Relaxed structures from a DFT study of these cases:
- an O vacancy with 2 N in place of 2 O beside it near the interface of amorphous HfO2 on amorphous InGa3Zn2O8
- an O vacancy near the interface of amorphous HfO2 on amorphous InGa3Zn2O8

They can include metastable forms and reference structures, such as a clean host or a free molecule. Learned potentials proposed many of the starting structures, and made any amorphous part.

A periodic cell (Ga30Hf40In10N2O157Zn20), relaxed in r2SCAN:
259
Lattice="11 0 0 0 11 0 0 0 25.96" pbc="T T T"
O 6.254 8.437 0.03
Ga 0.856 4.866 0.178
O 0.631 1.338 0.371
Ga 1.801 9.365 0.54
O 4.508 5.754 0.738
O 4.261 10.983 0.664
O 0.491 8.089 0.846
O 10.262 5.841 0.943
O 3.424 8.454 0.919
Zn 4.772 1.881 0.975
In 9.756 2.425 1.088
O 7.704 9.972 1.329
Zn 7.289 0.854 1.711
O 1.818 5.507 1.674
O 7.165 5.843 1.706
Zn 7.067 7.963 1.781
In 9.792 9.799 1.821
O 1.05 10.367 1.935
Ga 1.408 1.276 2.127
O 6.227 2.588 2.13
Zn 5.714 4.549 2.091
Ga 4.486 9.748 2.088
O 3.16 2.011 2.174
Ga 0.5 6.77 2.268
O 9.009 7.767 2.322
O 0.602 3.017 2.382
O 9.359 0.848 2.47
O 8.906 3.71 2.537
Ga 8.887 5.595 2.507
In 3.463 6.738 2.467
Zn 2.617 3.824 2.693
O 5.218 8.046 2.866
O 5.761 0.022 2.967
O 1.706 7.833 3.164
O 4.235 4.854 3.37
O 3.343 10.135 3.489
Zn 7.582 2.825 3.606
O 10.58 5.787 3.555
Zn 4.064 0.985 3.683
Ga 1.502 9.634 3.73
Ga 0.157 4.054 3.88
O 10.319 9.598 3.975
O 1.171 0.708 4.065
O 8.163 6.016 4.271
Ga 6.744 10.583 4.434
In 10.086 0.753 4.508
In 9.069 7.904 4.476
O 1.888 4.257 4.562
Ga 5.46 7.812 4.715
O 7.105 8.821 4.674
O 8.012 0.907 4.912
O 3.464 6.84 4.863
O 10.236 2.919 4.998
O 6.584 3.525 5.035
Ga 3.47 4.993 5.171
O 3.678 1.905 5.264
Ga 7.217 5.134 5.524
O 1.63 9.274 5.607
O 5.877 6.355 5.718
O 5.868 0.135 5.958
In 1.933 1.086 6.01
Zn 5.065 2.847 6.127
Ga 2.763 7.963 6.119
O 9.727 7.834 6.444
O 4.591 8.578 6.363
O 10.82 0.248 6.561
Ga 7.443 1.003 6.743
Zn 0.004 9.247 6.689
Ga 10.507 3.305 6.768
O 4.075 4.456 6.859
Ga 4.771 10.263 7.107
O 10.536 5.064 7.223
O 1.131 2.575 7.253
O 7.913 5.137 7.26
Zn 5.641 7.092 7.444
O 3.071 10.901 7.41
O 9.131 2.221 7.491
O 6.321 2.271 7.484
Ga 9.132 6.538 7.606
O 2.113 7.316 7.716
O 8.316 10.637 7.734
Ga 9.893 0.559 8.199
Zn 0.939 5.802 8.193
O 7.384 7.538 8.268
In 7.772 3.493 8.582
O 0.462 9.682 8.63
O 5.79 10.303 8.621
Ga 4.152 4.521 8.81
Zn 1.867 2.365 8.934
Ga 7.478 9.326 8.871
Ga 2.255 10.139 8.899
O 4.595 6.437 8.956
Zn 5.47 1.363 9.098
O 3.844 2.704 9.134
O 10.281 6.837 9.146
Ga 2.867 7.236 9.482
O 2.33 5.302 9.552
O 3.556 9.001 9.565
O 7.258 1.785 9.784
O 6.094 4.404 9.763
O 2.072 0.562 9.982
O 9.902 0.898 10.015
Ga 10.79 8.659 10.044
O 8.997 9.179 10.093
O 8.993 4.098 10.244
In 6.394 6.513 10.238
O 6.491 8.769 10.54
Ga 9.654 5.793 10.578
O 1.389 7.771 10.647
O 1.201 2.79 10.678
Ga 4.897 9.781 10.713
O 4.948 0.623 10.843
Ga 8.271 0.932 11.031
Zn 0.517 0.603 11.121
In 3.356 1.862 11.227
Zn 6.778 3.285 11.2
O 8.241 6.736 11.185
Ga 1.726 4.429 11.276
O 3.577 3.978 11.575
O 0.036 5.186 11.637
Ga 8.053 8.68 11.694
O 0.151 9.646 11.85
O 5.223 6.521 11.92
In 9.804 3.168 12.1
O 8.087 10.58 12.269
N 7.806 2.266 12.434
O 4.515 9.269 12.422
Ga 1.192 8.114 12.537
Ga 4.044 5.356 12.654
O 10.765 1.385 12.785
O 2.697 0.871 12.93
O 2.333 6.374 12.897
O 1.374 3.725 13.242
Zn 5.728 7.936 13.235
Zn 10.033 10.489 13.225
O 10.671 7.326 13.308
O 7.648 8.131 13.39
Zn 3.48 10.186 13.662
O 9.706 4.302 13.827
Hf 0.353 5.501 13.837
Hf 7.347 0.957 14.132
Hf 1.423 1.911 14.072
O 2.08 8.657 14.147
N 4.444 5.324 14.443
Zn 8.887 7.281 14.588
O 5.61 2.158 14.666
O 8.889 10.781 14.769
Hf 3.249 6.97 14.862
O 4.933 8.111 15.014
O 0.58 0.025 15.088
Hf 5.771 4.107 15.215
O 6.071 10.736 15.287
O 8.368 2.22 15.361
O 1.677 5.671 15.408
O 2.853 2.366 15.504
O 7.424 5.123 15.537
O 0.145 2.485 15.616
O 10.126 5.989 15.604
O 3.315 10.579 15.555
Hf 9.235 4.091 15.857
Hf 9.92 0.925 16.085
Hf 4.54 1.051 16.106
Hf 1.522 9.575 16.149
O 7.942 7.93 16.201
Hf 6.177 8.964 16.447
O 2.658 7.725 16.691
O 10.981 8.181 16.694
Hf 1.781 3.09 17.129
O 5.391 4.113 17.109
Hf 0.709 6.301 17.095
O 10.976 4.223 17.151
O 10.193 10.462 17.477
O 5.909 1.311 17.599
O 5.482 7.286 17.578
O 8.447 4.381 17.725
Hf 9.151 8.588 17.742
O 9.484 1.921 17.873
O 3.482 2.005 17.9
Hf 6.876 5.751 17.855
O 7.54 9.843 17.877
O 2.18 10.155 17.901
O 2.208 4.897 18.042
O 4.97 9.801 17.971
O 1.017 1.819 18.476
Hf 3.677 8.181 18.468
O 8.248 6.959 18.725
Hf 5.26 2.923 18.824
Hf 10.038 3.731 18.943
O 10.756 5.864 18.939
O 1.65 7.602 19.036
Hf 6.404 0.027 19.212
Hf 10.058 0.493 19.231
Hf 2.667 0.582 19.302
O 6.096 4.867 19.459
O 10.137 8.543 19.556
O 3.839 6.552 19.705
O 6.911 2.177 19.791
Hf 1.779 5.696 19.933
O 4.623 1.014 19.988
O 3.243 9.518 20.119
O 8.36 10.888 20.134
O 0.763 10.887 20.18
O 0.728 3.954 20.323
O 8.846 4.617 20.3
O 9.86 2.152 20.448
O 4.195 3.517 20.456
Hf 9.473 6.591 20.476
Hf 0.962 8.864 20.543
O 6.137 9.82 20.923
O 2.363 1.681 21.118
Hf 4.739 5.401 21.2
Hf 7.588 3.333 21.293
O 0.403 6.867 21.298
O 8.056 7.76 21.346
Hf 0.551 2.331 21.53
O 2.653 5.646 21.759
Hf 8.093 9.706 21.815
Hf 4.37 9.109 21.87
O 10.27 9.533 21.949
Hf 4.202 2.069 22.011
O 6.63 4.965 22.017
O 5.297 7.247 22.034
O 2.284 8.499 22.17
O 4.232 0.019 22.529
O 6.221 2.189 22.507
O 9.136 5.79 22.519
O 8.704 2.847 22.913
O 4.233 4.019 22.918
Hf 7.233 6.745 22.972
O 0.48 3.512 23.125
Hf 1.627 6.818 23.088
O 0.43 0.971 23.225
O 7.163 8.782 23.493
O 8.663 10.816 23.506
Hf 10.66 10.194 23.762
Hf 9.665 4.395 23.854
O 3.164 1.751 24.026
O 0.315 8.241 23.98
O 4.267 8.961 24.022
Hf 7.104 2.232 24.405
O 3.085 6.392 24.424
O 0.298 5.821 24.514
O 5.778 6.003 24.473
Hf 3.916 10.894 24.563
O 6.061 0.353 24.708
Hf 1.267 2.204 24.665
Hf 4.135 4.512 24.807
O 8.419 6.692 24.779
O 1.908 10.314 24.946
O 8.025 3.976 25.028
Hf 7.489 9.992 25.161
O 5.424 3.031 25.41
Hf 10.173 7.382 25.4
Hf 4.617 7.487 25.361
O 10.665 3.509 25.519
O 2.321 3.845 25.477
O 9.595 9.451 25.512
Zn 7.186 5.509 25.803
O 8.212 1.311 25.884

A periodic cell (Ga30Hf40In10N2O157Zn20, charge +3, net moment 1 μB), relaxed in r2SCAN:
259
Lattice="11 0 0 0 11 0 0 0 25.96" pbc="T T T"
Ga 0.88 4.834 0.209
O 0.648 1.322 0.325
Ga 1.85 9.332 0.533
O 4.535 5.734 0.719
O 4.336 10.978 0.658
O 0.635 7.971 0.779
O 10.288 5.81 0.945
O 3.497 8.456 0.913
Zn 4.79 1.885 0.984
In 9.729 2.438 1.067
O 7.693 9.954 1.341
O 1.861 5.491 1.695
O 7.213 5.868 1.683
Zn 7.289 0.843 1.761
Zn 7.108 7.963 1.784
In 9.793 9.826 1.828
O 1.042 10.346 1.893
Zn 5.75 4.569 2.047
Ga 1.415 1.292 2.081
Ga 4.546 9.767 2.104
O 3.171 2.024 2.159
O 6.219 2.608 2.178
O 0.596 3.032 2.348
Ga 0.533 6.759 2.279
O 9.082 7.78 2.304
O 9.349 0.86 2.459
O 8.878 3.695 2.545
Ga 8.913 5.572 2.515
In 3.498 6.765 2.454
Zn 2.666 3.839 2.679
O 5.277 8.063 2.863
O 5.801 0.043 3.047
O 1.727 7.84 3.185
O 4.297 4.886 3.365
O 3.357 10.169 3.452
O 10.595 5.778 3.558
Zn 4.082 1.02 3.674
Zn 7.555 2.857 3.657
Ga 1.517 9.667 3.688
Ga 0.205 4.054 3.876
O 1.195 0.758 4.012
O 10.354 9.627 3.977
O 8.148 6.032 4.262
In 9.086 7.926 4.448
In 10.111 0.796 4.468
Ga 6.762 10.637 4.544
O 1.941 4.277 4.552
Ga 5.53 7.818 4.709
O 7.138 8.868 4.729
O 3.561 6.898 4.856
O 8.064 0.932 4.978
O 10.251 2.951 5.003
Ga 3.533 5.027 5.131
O 3.758 1.923 5.288
O 6.72 3.456 5.256
Ga 7.265 5.155 5.576
O 1.708 9.403 5.577
O 5.936 6.393 5.772
In 1.965 1.145 5.961
Ga 2.854 8.092 6.04
O 5.948 0.253 6.102
Zn 5.141 2.81 6.232
O 9.776 7.88 6.406
O 4.66 8.687 6.372
O 10.854 0.278 6.499
Zn 0.063 9.278 6.605
Ga 7.558 1.106 6.821
Ga 10.469 3.349 6.775
O 4.126 4.467 6.811
O 1.096 2.592 7.23
O 10.584 5.125 7.196
Ga 4.827 10.344 7.203
O 8.014 5.18 7.286
O 3.125 0.02 7.436
Zn 5.697 7.226 7.452
O 9.102 2.271 7.557
Ga 9.19 6.598 7.567
O 2.128 7.459 7.621
O 6.42 2.231 7.827
O 8.357 10.695 7.84
Zn 1.103 5.853 7.885
Ga 10.012 0.559 8.136
O 7.441 7.605 8.315
O 0.455 9.761 8.613
In 7.773 3.63 8.736
Ga 4.259 4.623 8.7
O 5.818 10.308 8.774
Zn 1.849 2.442 8.903
Ga 7.509 9.37 8.919
Ga 2.238 10.294 8.883
O 4.583 6.648 8.962
O 10.253 6.996 9.129
O 3.788 2.841 9.171
Zn 5.376 1.563 9.257
O 6.044 4.576 9.442
O 2.398 5.435 9.352
Ga 2.862 7.395 9.38
O 3.509 9.153 9.589
O 10.094 0.938 9.911
O 2.044 0.714 9.979
Ga 10.794 8.7 10.004
O 9.272 4.122 10.086
In 6.368 6.515 10.185
O 8.985 9.307 10.25
Ga 9.75 5.845 10.483
O 1.138 3.041 10.606
O 1.407 7.85 10.614
O 6.466 8.681 10.637
Ga 4.934 9.87 10.66
O 4.876 0.727 10.86
Ga 1.829 4.71 10.982
Ga 8.809 0.552 11.175
O 7.574 2.011 11.185
O 8.257 6.599 11.231
Zn 0.691 0.431 11.308
In 3.288 1.991 11.289
O 0.214 5.441 11.531
O 3.477 4.073 11.59
In 10.272 3.183 11.734
Ga 8.008 8.637 11.777
O 0.117 9.618 11.929
O 5.635 6.263 12.169
N 6.916 2.1 12.384
O 4.532 9.407 12.424
O 7.899 10.479 12.381
O 10.174 1.198 12.467
Ga 1.212 8.079 12.512
Ga 4.162 5.287 12.724
O 2.255 0.891 12.784
O 2.434 6.404 12.822
Zn 7.641 5.767 13.045
O 0.979 3.526 13.229
Zn 5.654 8.044 13.22
O 9.418 4.445 13.304
O 10.661 7.364 13.347
O 7.678 7.83 13.422
Zn 3.267 10.255 13.546
Zn 10.086 10.338 13.47
Hf 0.271 5.435 13.706
Hf 7.052 0.69 14.074
O 2.054 8.659 14.116
Hf 1.223 1.859 14.308
N 4.256 5.099 14.538
O 7.242 4.75 14.696
O 5.246 1.81 14.809
Hf 3.171 6.88 14.836
Zn 9.226 7.548 14.785
O 8.655 10.558 14.809
O 4.923 7.901 14.989
O 0.294 10.991 15.052
O 10.442 2.422 15.167
Hf 5.57 3.785 15.187
O 5.936 10.416 15.244
O 7.941 2.038 15.294
O 1.559 5.677 15.258
O 10.055 5.736 15.429
O 2.95 10.79 15.397
Hf 9.002 3.945 15.455
O 2.343 2.621 15.663
Hf 9.559 0.851 16.061
Hf 1.405 9.543 16.148
O 7.953 7.744 16.249
Hf 4.579 0.555 16.352
Hf 6.156 8.72 16.442
O 10.795 8.069 16.543
O 2.517 7.726 16.625
Hf 0.602 6.164 16.976
O 0.073 4.01 17.056
O 5.537 4.037 17.118
O 8.366 4.441 17.311
Hf 1.892 3.15 17.492
O 10.102 10.409 17.481
O 5.417 7.198 17.63
O 4.721 9.767 17.552
O 6.013 1.183 17.685
O 9.369 1.879 17.84
Hf 9.084 8.55 17.826
O 3.539 1.868 17.916
O 7.396 9.703 17.94
O 2.113 10.124 17.861
O 2.222 5.097 17.97
Hf 6.81 5.696 17.993
Hf 3.553 8.147 18.441
O 0.978 1.673 18.526
Hf 9.937 3.697 18.757
O 10.658 5.83 18.794
O 8.142 6.951 18.796
Hf 5.317 2.831 18.855
O 1.592 7.65 19.059
Hf 10.179 0.517 19.199
Hf 6.574 0.07 19.361
Hf 2.707 0.469 19.375
O 6.002 4.825 19.51
O 10.089 8.461 19.58
O 3.767 6.54 19.724
O 6.983 2.168 19.845
Hf 1.738 5.749 19.921
O 4.702 0.959 20.013
O 8.667 4.584 20.001
O 3.388 9.508 20.042
O 0.761 3.908 20.058
O 0.804 10.792 20.201
O 8.486 10.862 20.157
O 9.865 2.199 20.41
O 4.172 3.447 20.425
Hf 9.43 6.483 20.428
Hf 0.862 8.808 20.623
O 6.227 9.796 20.973
O 2.372 1.655 21.085
Hf 4.684 5.338 21.215
O 0.357 6.774 21.284
Hf 7.681 3.339 21.37
O 8.139 7.698 21.393
Hf 0.574 2.397 21.481
O 2.597 5.554 21.74
Hf 4.407 9.059 21.864
Hf 8.175 9.649 21.872
Hf 4.228 2.032 22.024
O 6.588 4.907 22.011
O 5.323 7.197 22.011
O 10.321 9.485 21.989
O 2.32 8.415 22.097
O 9.071 5.498 22.311
O 6.245 2.179 22.491
O 4.221 10.975 22.506
O 4.227 3.992 22.908
Hf 7.238 6.665 22.933
O 8.716 2.796 23.002
O 0.485 3.544 23.068
Hf 1.651 6.753 23.103
O 0.455 0.973 23.172
O 7.266 8.704 23.523
O 8.734 10.773 23.538
Hf 10.736 10.19 23.805
Hf 9.636 4.423 23.923
O 3.186 1.723 24.009
O 0.352 8.208 23.97
O 4.309 8.932 24.003
Hf 7.118 2.184 24.42
O 3.142 6.372 24.386
O 0.332 5.79 24.512
O 5.831 5.97 24.467
O 6.083 0.301 24.647
Hf 1.276 2.207 24.625
O 8.589 6.435 24.618
Hf 3.946 10.869 24.554
Hf 4.158 4.485 24.811
O 1.929 10.277 24.927
O 8.05 3.886 25.134
Hf 7.523 9.98 25.178
O 5.432 2.996 25.406
Hf 10.223 7.361 25.41
Hf 4.674 7.468 25.356
O 10.695 3.484 25.501
O 2.341 3.834 25.464
O 9.645 9.405 25.548
Zn 7.232 5.485 25.793
O 8.197 1.234 25.899
O 6.342 8.369 25.951

A periodic cell (Ga30Hf40In10N2O157Zn20, charge +3, net moment 1 μB), relaxed in r2SCAN:
259
Lattice="11 0 0 0 11 0 0 0 25.96" pbc="T T T"
O 6.349 8.393 0.04
Ga 0.884 4.809 0.223
O 0.632 1.305 0.362
Ga 1.833 9.327 0.546
O 4.287 10.982 0.657
O 4.55 5.728 0.75
O 0.47 8.102 0.886
O 3.474 8.442 0.9
Zn 4.766 1.885 0.978
O 10.296 5.819 0.971
In 9.743 2.423 1.079
O 7.667 9.961 1.308
Zn 7.257 0.86 1.705
O 1.865 5.51 1.678
O 7.203 5.843 1.706
Zn 7.088 7.91 1.779
In 9.864 9.763 1.783
O 1.123 10.372 1.925
Ga 1.439 1.298 2.099
O 6.242 2.61 2.131
Zn 5.729 4.56 2.087
Ga 4.517 9.774 2.088
O 3.188 2.035 2.181
O 0.612 3.047 2.341
Ga 0.558 6.765 2.285
O 8.967 7.796 2.306
O 9.329 0.794 2.398
Ga 8.916 5.581 2.538
In 3.509 6.766 2.46
O 8.906 3.695 2.553
Zn 2.671 3.844 2.706
O 5.27 8.082 2.848
O 5.806 0.071 2.939
O 1.765 7.857 3.144
O 4.274 4.909 3.384
O 3.406 10.162 3.511
Zn 7.558 2.86 3.644
O 10.6 5.814 3.561
Zn 4.071 1.022 3.72
Ga 1.548 9.666 3.713
Ga 0.2 4.079 3.856
O 10.333 9.613 3.92
O 1.188 0.763 4.015
O 8.178 6.045 4.282
In 10.09 0.792 4.421
Ga 6.758 10.665 4.447
In 9.051 7.957 4.471
O 1.92 4.304 4.555
Ga 5.462 7.894 4.716
O 7.108 8.909 4.696
O 8.014 1.03 4.837
O 3.505 6.932 4.877
O 10.301 2.968 5
O 6.607 3.568 5.112
Ga 3.486 5.086 5.151
O 3.661 1.991 5.276
Ga 7.221 5.202 5.568
O 1.639 9.332 5.574
O 5.911 6.46 5.736
O 5.842 0.316 5.904
In 1.875 1.23 5.983
Ga 2.789 8.062 6.126
Zn 5.042 2.929 6.174
O 4.596 8.722 6.346
O 10.818 0.293 6.411
O 9.719 7.92 6.428
Ga 7.439 1.238 6.665
Zn 0.035 9.289 6.656
Ga 10.469 3.456 6.762
O 4.079 4.581 6.833
Ga 4.704 10.448 7.032
O 0.993 2.577 7.347
O 7.915 5.232 7.308
O 10.522 5.186 7.313
O 2.997 0.028 7.403
O 9.053 2.372 7.411
Zn 5.615 7.232 7.436
O 6.308 2.383 7.571
Ga 9.075 6.678 7.615
O 8.264 10.836 7.646
O 2.081 7.498 7.735
Ga 9.935 0.694 7.982
Zn 0.936 5.983 8.186
O 7.361 7.7 8.219
O 0.368 9.845 8.602
O 5.715 10.472 8.56
In 7.762 3.598 8.691
Ga 4.273 4.703 8.738
Ga 7.324 9.489 8.691
Zn 2.033 2.646 8.881
Ga 2.16 10.348 8.93
O 4.557 6.644 8.961
Zn 5.423 1.487 9.113
O 3.917 2.921 9.107
O 10.162 7.075 9.177
Ga 2.807 7.431 9.522
O 2.322 5.532 9.593
O 6.067 4.596 9.659
O 3.433 9.203 9.663
O 9.938 1.133 9.761
O 1.965 0.815 9.949
O 7.236 1.94 10.02
Ga 10.635 8.85 10
O 8.732 9.66 10.007
O 8.956 4.249 10.331
In 6.323 6.654 10.268
Ga 8.353 0.582 10.529
O 6.322 8.866 10.506
Ga 9.574 5.964 10.611
O 1.496 3.14 10.718
O 1.269 7.974 10.676
O 4.815 0.762 10.813
Ga 4.797 9.927 10.783
Zn 0.437 1.361 10.968
O 8.203 7.026 11.121
Zn 6.092 3.275 11.225
Ga 1.629 4.871 11.277
In 3.231 1.941 11.384
Ga 7.888 8.889 11.628
O 10.955 5.525 11.685
O 4.289 3.662 11.839
O 10.616 9.544 11.832
O 5.285 6.559 12.052
In 9.113 3.2 12.203
O 7.821 10.896 12.155
Ga 0.835 8.257 12.494
O 10.391 1.53 12.56
O 2.445 5.971 12.591
O 4.58 9.593 12.568
N 7.134 2.538 12.66
Ga 4.191 5.253 12.682
O 2.266 0.897 12.916
Zn 9.701 10.733 13.077
Zn 5.663 8.111 13.229
O 1.053 3.693 13.309
O 7.575 8.428 13.356
O 10.593 7.375 13.549
Zn 3.159 10.278 13.605
O 9.284 4.536 13.725
Hf 0.132 5.422 13.835
O 2.06 8.534 13.859
Hf 6.885 0.908 14.087
Hf 1.034 1.933 14.158
Zn 8.887 7.527 14.45
N 4.405 5.208 14.568
O 8.558 10.931 14.685
Hf 3.125 7.019 14.799
O 5.087 1.827 14.862
O 4.946 7.857 15.011
O 0.33 0.008 15.139
O 10.261 2.401 15.199
O 7.569 2.456 15.25
O 1.626 5.72 15.255
O 5.949 10.479 15.325
Hf 5.747 3.734 15.354
O 3.004 10.472 15.534
O 2.227 2.42 15.654
O 7.168 5.088 15.736
O 10.101 5.742 15.689
Hf 9.025 4.005 15.794
Hf 9.661 0.745 16.098
O 8.024 7.878 16.121
Hf 1.292 9.566 16.336
Hf 4.498 0.524 16.381
Hf 6.201 8.746 16.437
O 2.601 7.749 16.62
O 10.929 7.987 16.73
Hf 0.67 6.094 17.034
O 0.056 3.892 17.113
O 5.279 3.915 17.2
Hf 1.898 3.021 17.459
O 10.29 10.295 17.456
O 5.489 7.203 17.642
O 6 1.157 17.68
O 8.439 4.226 17.722
O 4.825 9.767 17.712
Hf 9.146 8.418 17.788
O 9.398 1.728 17.874
Hf 6.828 5.586 17.857
O 7.509 9.674 17.906
O 3.51 1.757 17.961
O 2.252 4.954 17.999
O 2.116 10.058 18.003
Hf 3.636 8.087 18.448
O 0.975 1.617 18.599
O 8.233 6.804 18.691
Hf 5.308 2.746 18.906
Hf 10.029 3.57 18.892
O 10.752 5.721 18.886
O 1.67 7.544 19.074
Hf 10.193 0.381 19.229
Hf 6.547 10.967 19.291
Hf 2.719 0.415 19.449
O 6.133 4.674 19.503
O 10.135 8.41 19.584
O 3.85 6.445 19.698
O 6.991 2.036 19.859
Hf 1.794 5.639 19.94
O 4.695 0.907 20.053
O 3.382 9.42 20.098
O 8.47 10.764 20.131
O 0.819 3.824 20.201
O 8.886 4.484 20.279
O 0.816 10.737 20.292
O 9.899 2.038 20.445
O 4.171 3.411 20.465
Hf 9.48 6.449 20.46
Hf 0.939 8.731 20.599
O 6.21 9.736 20.95
O 2.386 1.583 21.158
Hf 4.746 5.303 21.199
Hf 7.623 3.268 21.321
O 0.408 6.733 21.306
O 8.08 7.65 21.325
Hf 0.576 2.285 21.525
O 2.667 5.556 21.767
Hf 8.172 9.593 21.817
Hf 4.434 9.02 21.881
O 6.639 4.884 22.035
O 5.325 7.154 22.035
O 10.309 9.396 21.996
Hf 4.22 1.998 22.054
O 2.329 8.394 22.154
O 6.23 2.136 22.526
O 9.146 5.676 22.472
O 4.237 10.938 22.534
O 4.253 3.965 22.931
O 8.703 2.8 22.961
Hf 7.261 6.65 22.952
O 0.477 3.479 23.107
Hf 1.661 6.729 23.107
O 0.448 0.923 23.227
O 7.226 8.69 23.499
O 8.71 10.751 23.492
Hf 10.719 10.132 23.784
Hf 9.668 4.365 23.892
O 3.181 1.698 24.032
O 0.38 8.178 24.019
O 4.327 8.901 24.034
Hf 7.098 2.18 24.407
O 3.138 6.353 24.438
O 0.337 5.764 24.54
O 5.829 5.951 24.492
Hf 3.922 10.835 24.561
O 6.073 0.297 24.671
Hf 1.275 2.172 24.657
O 8.507 6.521 24.737
Hf 4.154 4.466 24.814
O 1.917 10.257 24.936
O 8.073 3.862 25.126
Hf 7.522 9.967 25.099
O 5.441 2.988 25.408
Hf 10.206 7.318 25.411
Hf 4.667 7.434 25.363
O 10.695 3.472 25.525
O 2.347 3.801 25.488
O 9.607 9.399 25.519
Zn 7.228 5.429 25.813
O 8.183 1.202 25.909
